Relaxed structures: amorphous Hf54Ti35Y11 oxide

A learned potential made each cell by melting and quenching, and DFT then relaxed it at 0 K.

A cell of the glass, with its volume free (Hf18O66Ti12Y4), relaxed in r2SCAN+rVV10:
100
Lattice="10.6536 0 0 0 10.6536 0 0 0 10.6536" pbc="T T T"
O 2.313 0.413 0.051
O 1.666 4.2 0.067
Hf 5.872 4.364 0.062
Ti 0.279 9.257 0.12
O 9.931 0.143 0.305
Hf 2.952 2.458 0.3
O 3.544 6.618 0.43
Hf 5.452 7.916 0.412
O 9.283 8.455 0.357
Ti 1.879 5.963 0.626
Ti 8.171 10.153 0.914
O 4.247 3.757 1.099
O 5.9 6.055 1.265
Y 10.209 2.1 1.473
O 4.187 9.085 1.518
O 9.034 6.249 1.629
O 7.062 8.638 1.558
O 1.242 9.231 1.641
Ti 3.018 10.362 1.745
O 4.131 1.26 1.809
O 6.593 3.407 1.809
O 7.949 1.013 1.9
O 1.726 2.435 2.004
O 1.848 6.079 2.438
Ti 8.564 7.794 2.53
Y 4.109 5.952 2.722
O 9.069 9.572 2.757
Hf 5.097 2.671 2.909
Y 7.875 4.761 2.861
O 10.448 0.827 3.183
O 9.327 3.152 3.226
O 2.283 0.054 3.507
O 3.618 3.949 3.479
Hf 0.484 9.582 3.577
Ti 2.189 2.867 3.753
O 10.233 7.639 3.77
Hf 8.508 0.773 3.885
O 7.696 7.029 3.916
O 1.069 4.28 4.118
O 5.985 4.824 4.098
O 4.712 7.441 4.139
O 2.046 8.247 4.143
O 6.529 2.105 4.401
Hf 1.151 6.403 4.499
O 3.963 1.787 4.583
O 7.229 10.276 4.976
O 4.244 9.978 5.144
O 1.315 1.955 5.187
Hf 10.187 3.444 5.179
O 8.33 4.462 5.25
Hf 6.155 6.667 5.208
O 10.004 10.093 5.304
Ti 2.671 0.588 5.361
O 2.917 6.114 5.491
O 8.939 1.844 5.613
Hf 5.647 0.56 5.714
Hf 3.322 8.249 5.748
O 10.315 5.581 5.802
Hf 6.612 3.683 5.873
Y 9.354 8.083 5.914
O 0.857 7.668 6.283
O 5.469 5.213 6.522
O 2.149 9.87 6.543
O 5.357 7.945 6.588
O 7.689 6.807 6.712
O 3.16 3.666 6.781
Hf 9.35 0.478 7.081
O 3.497 1.055 7.125
O 5.747 2.287 7.09
O 10.507 3.38 7.233
Ti 9.024 5.445 7.166
Hf 3.633 5.499 7.395
O 8.474 9.398 7.527
O 7.722 4.138 7.646
O 6.053 10.485 7.591
O 3.083 7.44 7.72
Ti 4.05 2.674 7.946
O 0.37 0.723 8.006
O 9.705 7.071 8.101
Hf 6.617 8.502 8.063
Hf 1.125 7.309 8.23
O 8.163 1.539 8.34
O 1.682 5.329 8.326
Hf 2.15 0.25 8.495
Ti 0.717 3.717 8.8
Ti 6.357 1.041 9.043
O 2.199 2.41 8.969
O 4.553 4.356 8.983
O 9.71 4.917 8.95
Ti 8.445 3.296 9.205
O 1.254 9.139 9.171
O 5.056 8.619 9.316
O 4.545 1.569 9.552
O 7.204 7.27 9.648
O 6.792 2.694 9.912
O 10.1 2.77 9.967
O 7.009 10.397 10.138
Hf 8.986 6.493 10.189
O 0.567 6.956 10.374
O 7.914 4.738 10.515

A cell of the glass, with its volume free (Hf19O68Ti12Y4), relaxed in r2SCAN+rVV10:
103
Lattice="10.7879 0 0 0 10.7879 0 0 0 10.7879" pbc="T T T"
O 1.548 7.732 0.061
O 5.107 8.722 0.191
O 9.122 5.708 0.53
O 2.838 10.549 0.455
O 1.572 4.999 0.618
Hf 5.411 6.685 0.609
O 7.58 7.794 0.571
O 10.207 9.582 0.617
O 10.083 3.335 0.808
Hf 8.296 9.788 0.81
Ti 4.826 10.303 0.986
O 4.273 5.067 1.163
O 1.204 1.567 1.293
O 8.682 0.937 1.402
O 6.911 3.027 1.362
O 6.492 10.652 1.664
O 4.076 1.811 1.82
Hf 0.022 5.032 2.001
Hf 1.475 7.88 2.057
Ti 2.603 0.703 2.163
O 10.43 7.075 2.169
O 3.535 7.453 2.174
Hf 10.242 1.758 2.288
Hf 8.35 6.891 2.293
O 6.281 6.476 2.442
Hf 7.031 1.562 2.663
O 8.377 8.925 2.74
O 4.103 10.094 2.677
Ti 3.486 5.453 2.798
O 2.603 3.839 3.034
O 8.986 5.002 2.959
O 1.63 9.63 2.951
O 1.62 6.158 3.232
O 0.113 3.446 3.377
O 8.629 2.257 3.639
O 4.944 4.394 3.604
Ti 4.085 2.787 3.684
O 10.526 0.489 3.797
O 2.326 1.412 3.847
O 5.526 1.666 4.034
Hf 4.098 8.616 4.064
O 8.038 6.848 4.393
Ti 8.826 3.92 4.455
Hf 6.128 5.961 4.539
O 3.972 6.472 4.482
O 5.95 8.198 4.594
Ti 0.698 10.061 4.587
Ti 1.477 2.965 4.666
Hf 7.946 8.868 4.726
O 7.13 4.132 4.797
O 7.199 10.763 4.771
O 10.181 8.875 5.05
O 2.36 8.399 5.254
O 3.374 2.967 5.432
O 1.431 4.652 5.414
O 4.248 10.252 5.409
Ti 2.096 6.416 5.532
Ti 5.741 0.577 5.716
O 0.28 2.44 5.911
O 9.262 4.262 6.23
O 1.207 10.733 6.247
O 0.367 6.525 6.435
O 6.2 5.783 6.544
O 5.685 2.172 6.645
O 8.321 8.901 6.779
O 3.055 6.026 6.949
Hf 2.933 9.657 6.993
Hf 10.355 8.251 7.112
Hf 0.272 4.461 7.181
O 8.66 1.286 7.253
Hf 3.789 2.855 7.423
Y 7.265 3.651 7.383
O 4.541 8.29 7.357
O 6.258 10.453 7.408
Hf 10.741 1.278 7.548
O 3.499 0.848 7.641
O 1.869 3.275 7.754
Hf 4.84 6.306 7.885
O 1.384 8.608 7.855
Ti 8.131 10.445 7.872
O 10.066 10.195 8.185
O 4.983 4.231 8.337
O 10.291 2.955 8.613
O 8.447 4.941 8.838
O 0.922 5.377 8.924
O 9.722 7.639 8.887
Hf 5.488 9.303 8.933
O 3.381 9.627 9.004
O 6.292 7.359 9.059
O 1.26 0.888 9.215
O 7.081 2.77 9.468
Ti 3.262 0.674 9.56
O 7.563 9.908 9.599
O 3.369 2.546 9.739
Hf 8.213 6.708 9.689
O 3.848 6.382 9.769
Y 0.808 9.556 9.818
O 5.081 0.443 10.093
Y 1.135 3.042 10.079
Ti 2.037 6.164 10.054
Hf 8.255 3.829 10.646
Y 5.215 3.346 10.668
O 6.611 5.251 10.661

A cell of the glass, with its volume free (Hf18O66Ti12Y4), relaxed in r2SCAN+rVV10:
100
Lattice="10.5727 0 0 0 10.5727 0 0 0 10.5727" pbc="T T T"
Hf 10.024 6.849 0.124
Ti 9.79 9.977 0.076
Ti 5.954 0.35 0.635
Ti 3.077 3.659 0.822
Y 6.16 7.368 0.82
Ti 0.574 2.028 0.851
O 9.123 2.036 0.911
O 1.439 7.468 0.994
O 0.603 10.549 1.23
O 9.631 8.496 1.37
O 2.342 2.103 1.481
O 7.276 0.011 1.744
O 9.837 5.558 1.783
O 4.693 0.703 2.026
O 4.694 3.474 1.965
Hf 8.593 3.759 1.974
O 4.698 6.296 2.004
O 2.386 4.935 2.13
O 0.033 3.093 2.407
O 7.137 5.25 2.396
O 7.17 8.027 2.636
Hf 0.705 8.746 2.581
O 2.882 8.662 2.623
Ti 3.042 6.73 2.683
Ti 5.29 2.359 3.238
O 7.225 2.714 3.167
Hf 3.243 0.002 3.281
Hf 0.807 4.661 3.394
Ti 5.581 5.361 3.449
Y 8.587 6.684 3.589
O 1.163 6.758 3.584
Hf 7.546 9.736 3.556
O 8.953 0.677 3.713
O 1.256 10.373 3.742
O 9.646 8.805 3.984
O 6.16 0.651 4.143
O 3.636 1.769 4.246
O 3.849 6.31 4.233
O 9.529 4.73 4.295
O 5.229 3.841 4.543
O 6.591 6.089 4.763
O 1.964 4.018 4.946
O 3.799 9.762 5.009
Hf 10.277 10.52 5.049
Hf 7.837 1.834 5.08
O 6.376 8.713 5.082
O 9.874 1.908 5.642
O 7.678 3.705 5.723
O 8.818 6.882 5.847
Y 2.49 6.101 5.93
O 7.848 10.46 5.867
Hf 2.771 2.431 6.026
Hf 5.571 10.428 5.982
O 1.498 8.129 6.209
O 1.486 0.642 6.264
O 6.088 1.932 6.349
Hf 9.133 4.94 6.347
Ti 6.001 4.092 6.422
Hf 6.474 7.272 6.474
O 0.435 5.557 6.716
O 4.98 5.754 6.82
Hf 2.714 9.556 6.789
O 3.871 0.775 7.091
O 4.187 3.355 7.121
O 9.997 10.025 7.129
O 4.758 8.65 7.202
O 7.379 5.505 7.335
Y 10.205 7.72 7.449
Hf 10.54 1.577 7.571
O 1.527 2.89 7.582
O 8.419 1.473 7.741
O 7.749 8.315 7.741
O 2.65 5.341 7.911
Ti 8.048 10.127 7.862
O 6.173 10.548 8.012
O 9.67 3.494 8.097
Hf 5.129 1.847 8.443
O 6.251 3.673 8.382
Hf 0.83 4.617 8.586
O 2.675 8.857 8.701
Hf 4.386 4.889 8.754
O 9.439 5.857 8.819
Ti 4.649 9.312 9.137
O 0.988 6.597 9.243
Ti 7.58 5.419 9.282
O 5.858 6.104 9.482
O 10.193 8.678 9.514
O 10.525 1.224 9.62
Hf 8.377 2.231 9.617
O 8.314 10.569 9.72
O 4.295 0.382 9.758
O 3.979 3.148 9.784
O 6.46 1.783 10.122
Ti 2.522 7.296 10.086
O 6.133 9.302 10.343
O 1.111 3.604 10.419
O 3.237 5.574 10.36
O 8.03 4.079 10.531
O 8.028 6.767 10.525
O 4.147 8.042 10.472

A cell of the glass, with its volume free (Hf19O68Ti12Y4), relaxed in r2SCAN+rVV10:
103
Lattice="10.7456 0 0 0 10.7456 0 0 0 10.7456" pbc="T T T"
Hf 5.86 2.352 0.016
O 2.388 4.77 0.007
Hf 9.066 5.62 0.224
O 10.16 3.869 0.387
O 7.117 5.27 0.573
Hf 0.988 7.584 0.641
O 4.727 3.987 0.788
O 2.41 0.174 1.095
O 7.169 8.472 1.156
O 4.664 9.154 1.172
O 7.38 2.264 1.32
O 4.81 6.57 1.359
O 9.766 6.97 1.635
O 0.064 0.953 1.745
O 9.11 9.715 1.829
O 4.982 1.491 1.95
O 2.519 2.657 1.884
Hf 2.88 4.617 2.026
Ti 5.941 5.234 1.973
O 1.673 6.305 2.026
O 0.878 8.744 2.343
Y 9.476 2.588 2.356
Ti 3.211 1.164 2.494
Hf 5.252 8.141 2.726
Ti 8.224 8.364 2.821
O 6.807 6.622 2.92
Ti 10.729 10.17 2.865
O 9.358 4.662 3.048
Ti 6.499 2.062 3.082
O 6.68 3.861 3.312
Hf 0.034 6.07 3.293
O 1.311 4.357 3.405
O 4.333 4.904 3.355
O 8.089 1.301 3.666
O 6.774 9.237 3.674
O 3.832 7.462 3.886
O 3.847 10.325 3.926
O 9.079 7.108 4.132
O 9.345 9.551 4.156
O 1.17 10.52 4.213
O 3.032 2.024 4.385
O 0.047 2.07 4.437
Y 7.825 5.299 4.643
O 5.817 1.266 4.661
Ti 1.229 3.319 4.956
O 0.772 7.102 4.968
Y 2.526 8.797 5.074
Hf 4.304 5.733 5.226
Hf 7.455 10.646 5.195
Ti 4.053 0.801 5.289
O 6.206 6.641 5.399
O 10.581 4.406 5.688
O 2.507 4.929 5.765
Hf 9.706 8.316 5.795
Hf 0.5 0.607 5.961
O 5.211 4.218 6.135
O 9.269 0.221 6.227
O 7.761 8.721 6.169
O 0.678 9.312 6.349
O 4.087 7.515 6.406
O 5.561 9.925 6.356
O 2.691 0.115 6.465
O 7.842 3.974 6.456
O 1.421 2.336 6.647
Ti 5.851 7.999 6.578
Hf 1.07 5.891 6.673
O 9.441 6.363 6.676
O 7.147 1.146 6.89
O 4.594 1.626 7.257
Hf 6.193 3.059 7.328
Ti 9.42 4.244 7.401
O 1.69 7.403 7.691
O 9.728 8.466 8.011
Hf 2.644 1.754 8.119
O 6.653 7.177 8.073
O 0.093 0.327 8.185
Hf 8.797 0.803 8.244
O 9.408 2.683 8.17
O 0.498 4.64 8.176
Ti 8.476 7.057 8.204
Hf 5.78 0.099 8.285
Hf 0.939 9.058 8.442
O 3.138 3.646 8.454
O 8.695 5.266 8.87
O 7.53 9.93 8.985
O 4.932 9.189 9.077
O 6.945 1.653 9.183
O 5.719 3.763 9.177
O 2.184 10.689 9.176
O 4.362 6.243 9.262
O 1.285 2.352 9.745
Ti 4.06 4.623 9.675
O 4.555 0.973 9.869
Ti 0.842 4.233 9.937
O 8.42 7.432 10.042
O 0.201 6.155 10.209
Y 5.864 7.464 10.228
O 2.345 8.339 10.168
O 9.323 0.611 10.278
O 10.723 9.217 10.375
Hf 0.609 0.657 10.528
Hf 3.607 9.906 10.48
Hf 8.636 9.412 10.65

A cell of the glass, with its volume free (Hf19O68Ti12Y4), relaxed in r2SCAN+rVV10:
103
Lattice="10.8236 0 0 0 10.8236 0 0 0 10.8236" pbc="T T T"
O 1.031 4.73 0.468
O 8.031 8.505 0.467
O 6.45 10.664 0.66
O 3.77 5.368 0.798
Hf 10.063 8.428 0.779
O 2.84 2.799 0.939
O 1.249 8.466 0.947
Hf 6.555 1.945 1.182
Hf 10.452 3.516 1.23
Ti 4.865 6.844 1.176
O 2.79 10.706 1.221
O 0.083 1.432 1.531
O 3.709 8.227 1.472
O 8.59 2.691 1.726
Ti 2.569 4.538 1.785
Ti 3.016 1.358 2.117
Hf 7.193 9.519 2.076
O 6.28 3.817 2.196
O 9.405 5.049 2.291
O 6.288 7.715 2.283
O 4.852 1.362 2.417
O 10.484 7.546 2.612
O 9.188 9.793 2.643
O 1.845 6.027 2.687
O 7.364 0.796 2.85
Hf 2.074 8.032 2.776
Hf 9.396 1.086 2.951
O 0.718 3.705 2.956
Ti 7.943 4.134 3.05
O 4.664 6.158 3.132
O 3.548 3.756 3.25
O 1.127 9.623 3.516
Hf 0.052 5.72 3.639
O 5.974 9.719 3.747
O 2.262 1.218 3.774
Ti 5.14 4.41 3.764
Hf 5.269 7.858 4.078
Hf 5.722 0.889 4.202
O 8.679 2.809 4.209
O 7.195 5.264 4.195
O 3.442 8.695 4.303
Hf 10.207 8.777 4.323
O 10.414 0.705 4.546
O 6.015 2.894 4.676
O 1.278 7.268 4.748
O 9.591 6.907 4.944
Hf 2.314 10.406 5.033
Y 1.151 2.772 5.092
O 4.182 0.495 5.406
O 0.077 4.727 5.383
O 5.106 5.288 5.517
O 6.648 7.654 5.492
O 8.793 9.662 5.483
O 6.91 0.903 5.966
Hf 7.722 2.791 6.042
O 0.501 9.38 5.996
O 2.794 3.676 6.147
Ti 6.761 5.961 6.247
O 1.506 0.858 6.436
O 9.929 2.28 6.448
O 8.148 4.727 6.542
Ti 1.858 7.709 6.477
Hf 10.141 0.173 6.557
Hf 9.889 5.879 6.707
Hf 7.504 9.002 6.939
O 2.732 9.322 7.023
O 5.539 9.555 6.956
O 3.189 6.572 7.101
Hf 4.057 4.611 7.185
Hf 5.244 0.74 7.256
O 8.324 7.12 7.41
O 5.768 3.132 7.468
O 0.542 7.035 7.542
O 5.809 6.146 7.782
O 8.745 10.324 7.945
O 8.245 2.579 8.073
O 3.673 1.616 8.23
O 10.555 4.545 8.236
Hf 2.169 0.217 8.327
Ti 10.03 2.789 8.323
O 0.018 0.954 8.44
Y 4.567 8.068 8.445
O 6.376 0.671 8.771
O 6.913 8.758 8.926
O 3.107 4.275 9.039
Ti 6.758 2.967 9.212
O 3.738 10.008 9.379
Y 1.214 6.036 9.539
Y 7.686 6.76 9.656
O 2.774 7.596 9.747
O 7.302 4.531 9.784
O 1.192 10.021 9.813
Hf 7.711 10.437 9.812
O 1.915 1.583 9.907
Ti 3.42 2.698 9.87
O 10.274 2.599 10.197
O 10.026 6.984 10.262
O 7.714 1.769 10.407
O 5.601 7.065 10.422
Ti 0.202 0.83 10.484
O 5.227 2.604 10.469
Ti 2.695 9.209 10.711
O 9.653 10.409 10.747

A cell of the glass, with its volume free (Hf18O66Ti12Y4), relaxed in r2SCAN+rVV10:
100
Lattice="10.5766 0 0 0 10.5766 0 0 0 10.5766" pbc="T T T"
Y 0.431 1.505 0.007
O 7.044 4.017 0.14
O 10.189 6.954 0.115
O 5.233 1.888 0.288
O 2.137 9.445 0.268
O 9.739 10.107 0.429
Hf 5.942 8.471 0.463
O 7.102 0.132 0.668
O 8.989 2.418 0.732
O 1.194 4.53 0.96
Hf 3.199 4.967 1.203
O 2.256 6.75 1.362
Hf 3.728 1.308 1.544
Ti 0.357 6.027 1.524
O 7.707 8.229 1.453
O 9.205 4.934 1.63
Y 7.091 5.713 1.721
Ti 8.352 9.973 1.654
O 1.564 0.983 1.914
O 4.607 7.816 1.946
Hf 2.651 8.648 2.02
O 3.381 3.18 2.147
O 4.947 5.242 2.304
O 0.603 8.63 2.377
O 4.035 10.169 2.511
O 9.136 0.846 2.837
Hf 8.854 3.075 2.789
O 5.205 1.657 3.116
O 0.247 3.118 3.295
O 6.928 3.769 3.293
O 0.429 6.22 3.36
Ti 0.778 1.285 3.536
Hf 4.815 3.609 3.641
O 6.683 6.833 3.596
O 7.14 9.851 3.563
Hf 4.538 6.762 3.831
Ti 5.335 0.024 3.999
O 2.634 8.181 4.004
O 3.232 5.096 4.101
O 8.968 4.694 4.246
Hf 0.436 8.087 4.323
O 2.237 1.722 4.361
Hf 0.371 4.706 4.746
O 5.234 8.646 4.673
O 9.015 8.579 4.705
Hf 8.56 0.212 4.788
Ti 7.184 8.058 4.843
O 0.208 10.421 4.75
O 9.037 2.158 4.922
O 5.501 5.133 4.973
O 4.021 0.219 5.231
Ti 7.363 4.792 5.171
O 6.566 0.887 5.49
O 4.525 2.96 5.709
O 0.326 6.481 5.778
O 1.872 3.89 5.864
O 7.679 6.47 5.897
O 3.82 6.947 5.854
Hf 3.413 8.952 5.886
O 1.326 8.589 6.185
Hf 2.775 1.855 6.301
Hf 3.731 5.008 6.332
O 7.277 3.381 6.352
O 10.058 4.047 6.589
O 7.067 8.89 6.623
O 9.04 0.38 6.784
O 0.614 1.78 6.911
Ti 6.016 2.016 6.858
Ti 9.331 2.359 6.863
Hf 0.333 10.243 7.068
O 2.395 10.54 7.073
Ti 1.023 7.05 7.517
O 4.429 9.069 7.623
O 4.371 1.321 7.691
O 2.267 5.717 7.659
Ti 1.059 4.176 7.753
O 5.125 5.365 7.756
Y 8.335 7.301 7.799
O 2.846 3.311 7.859
O 10.118 8.51 8.14
Ti 6.159 9.606 8.089
O 6.749 0.757 8.314
O 10.476 5.813 8.321
O 5.999 3.104 8.64
O 8.699 2.526 8.651
O 1.985 8.197 8.736
O 7.746 5.534 8.779
O 0.777 0.009 9.026
Hf 3.028 9.982 9.025
O 7.053 8.518 9.213
Hf 4.114 2.651 9.275
O 0.583 3.336 9.267
Ti 6.037 5.093 9.263
Y 9.31 4.462 9.92
O 4.783 9.725 9.998
Hf 7.203 2.014 10.097
O 4.071 4.492 10.117
Hf 0.343 8.748 10.108
O 2.819 1.331 10.157
O 5.913 6.528 10.543
